Relaxed structures from a DFT study of the aqueous cleavage of the Si-O bond of Si(OSiH3)(OH)2-OSiH3 (a cluster model of SiO2) by H2SO4; 3 further explicit waters, its parts already together

They can include metastable forms and fragments. Learned potentials proposed many of the starting structures.

The reactants' complex (16 H, 11 O, 1 S and 3 Si atoms, singlet), relaxed in B3LYP-D4 in a continuum of water:
31
pbc="F F F"
O 0.442 -1.519 0.397
Si -0.591 -0.478 1.129
O -0.327 1.06 0.613
O -2.086 -0.964 0.783
Si -3.256 -1.519 -0.24
O -0.352 -0.471 2.725
Si 0.313 0.206 4.074
O 2.861 -0.339 0.459
S 3.098 1.012 -0.059
O 2.146 1.989 0.762
O 4.427 1.519 0.203
O 2.702 1.134 -1.471
O 0.613 0.358 -2.803
O 0.019 -2.029 -2.244
O -1.361 1.756 -1.786
H 1.384 -1.211 0.377
H -0.732 1.356 -0.243
H -4.543 -1.495 0.49
H -3.329 -0.634 -1.428
H -2.933 -2.901 -0.66
H 0.224 1.683 3.988
H -0.444 -0.283 5.247
H 1.733 -0.204 4.179
H 0.178 -2.019 -1.268
H 1.187 1.692 0.702
H -0.166 0.911 -2.476
H 1.416 0.62 -2.245
H 0.39 -0.644 -2.611
H 0.629 -2.689 -2.609
H -2.251 1.407 -1.967
H -1.393 2.699 -2.019

The products' complex (16 H, 11 O, 1 S and 3 Si atoms, singlet), relaxed in B3LYP-D4 in a continuum of water:
31
pbc="F F F"
O 0.333 0.492 -1.244
Si -0.518 -0.891 -1.116
O 0.003 -2.064 -2.11
O -2.08 -0.681 -1.43
Si -3.451 0.228 -1.246
O 2.501 -0.701 1.777
Si 3.068 -1.984 0.869
O -2.036 -2.09 2.01
S -1.044 -1.057 1.812
O -1.611 0.273 1.596
O -0.29 -1.432 0.439
O 0.038 -1.073 2.794
O -0.235 2.171 -3.158
O -0.051 2.483 2.046
O 1.806 1.535 0.616
H 0.129 1.131 -1.998
H 2.175 0.723 1.095
H -4.201 0.15 -2.52
H -3.088 1.633 -0.958
H -4.266 -0.335 -0.148
H 2.654 -1.837 -0.548
H 2.538 -3.253 1.42
H 4.545 -1.95 0.95
H -0.179 1.764 -4.038
H 0.16 2.57 2.99
H 1.103 1.97 1.252
H -1.156 2.467 -3.08
H -0.683 1.728 1.981
H 1.627 -0.841 2.228
H 1.264 1.159 -0.155
H 0.946 -2.289 -2.127

An intermediate (16 H, 11 O, 1 S and 3 Si atoms, singlet), relaxed in B3LYP-D4 in a continuum of water:
31
pbc="F F F"
O 1.28 -0.075 -0.462
Si -0.313 0.438 -0.474
O -1.394 -0.444 0.407
O -0.67 1.924 -1.072
Si -1.132 2.607 -2.506
O 0.065 1.374 1.143
Si 0.097 3.069 1.305
O -1.036 -1.955 -3.792
S -0.441 -1.809 -2.478
O 1.018 -1.981 -2.461
O -0.704 -0.326 -2.047
O -1.096 -2.648 -1.452
O 0.256 -3.581 0.727
O 0.477 -0.152 3.248
O 1.732 -1.708 1.517
H 1.503 -0.658 -1.222
H -1.708 -1.242 -0.054
H -1.215 4.065 -2.26
H -2.458 2.096 -2.923
H -0.129 2.337 -3.561
H -1.252 3.63 1.111
H 0.538 3.268 2.704
H 1.082 3.635 0.367
H -0.209 -3.275 -0.092
H 0.996 0.248 3.966
H 1.128 -2.518 1.217
H 0.761 -4.368 0.467
H -0.339 -0.482 3.66
H 0.208 0.818 1.972
H 1.67 -1.039 0.757
H 1.287 -1.249 2.289

An intermediate (16 H, 11 O, 1 S and 3 Si atoms, singlet), relaxed in B3LYP-D4 in a continuum of water:
31
pbc="F F F"
O -0.363 -0.46 -1.181
Si -0.307 0.531 0.155
O 0.872 0.26 1.326
O -1.306 1.83 0.283
Si -1.381 3.38 -0.281
O -1.431 -0.517 1.022
Si -2.962 -0.109 1.534
O 1.391 0.695 -2.875
S 2.029 1.446 -1.779
O 0.942 1.703 -0.722
O 3.094 0.621 -1.138
O 2.55 2.738 -2.19
O -0.647 -2.834 1.404
O 2.669 -1.437 0.263
O 0.772 -2.891 -0.764
H 0.148 -0.143 -1.962
H 1.568 0.936 1.325
H -1.3 3.419 -1.759
H -2.699 3.907 0.146
H -0.312 4.218 0.309
H -3.515 -1.348 2.133
H -2.93 0.953 2.565
H -3.82 0.305 0.401
H 2.881 -0.654 -0.394
H -0.994 -1.819 1.271
H -0.064 -3.041 0.599
H -0.081 -2.867 2.197
H 2.038 -1.005 0.907
H 2.099 -2.119 -0.223
H 0.278 -2.113 -1.131
H 0.783 -3.587 -1.441

A reactant or product on its own (6 H, 7 O, 1 S and 2 Si atoms, singlet), relaxed in B3LYP-D4 in a continuum of water:
16
pbc="F F F"
O -0.178 -2.919 -1.801
S -0.481 -1.597 -1.372
O 0.036 -0.473 -2.093
O -2.046 -1.506 -1.287
O -0.048 -1.461 0.128
Si -0.2 -0.081 1.106
O -0.03 -0.556 2.635
O -1.687 0.407 0.659
O 0.965 0.954 0.779
Si 1.964 1.773 -0.263
H -2.317 -0.697 -0.78
H -0.675 -1.149 3.05
H -2.052 1.279 0.876
H 1.141 2.536 -1.227
H 2.782 2.691 0.558
H 2.825 0.799 -0.968
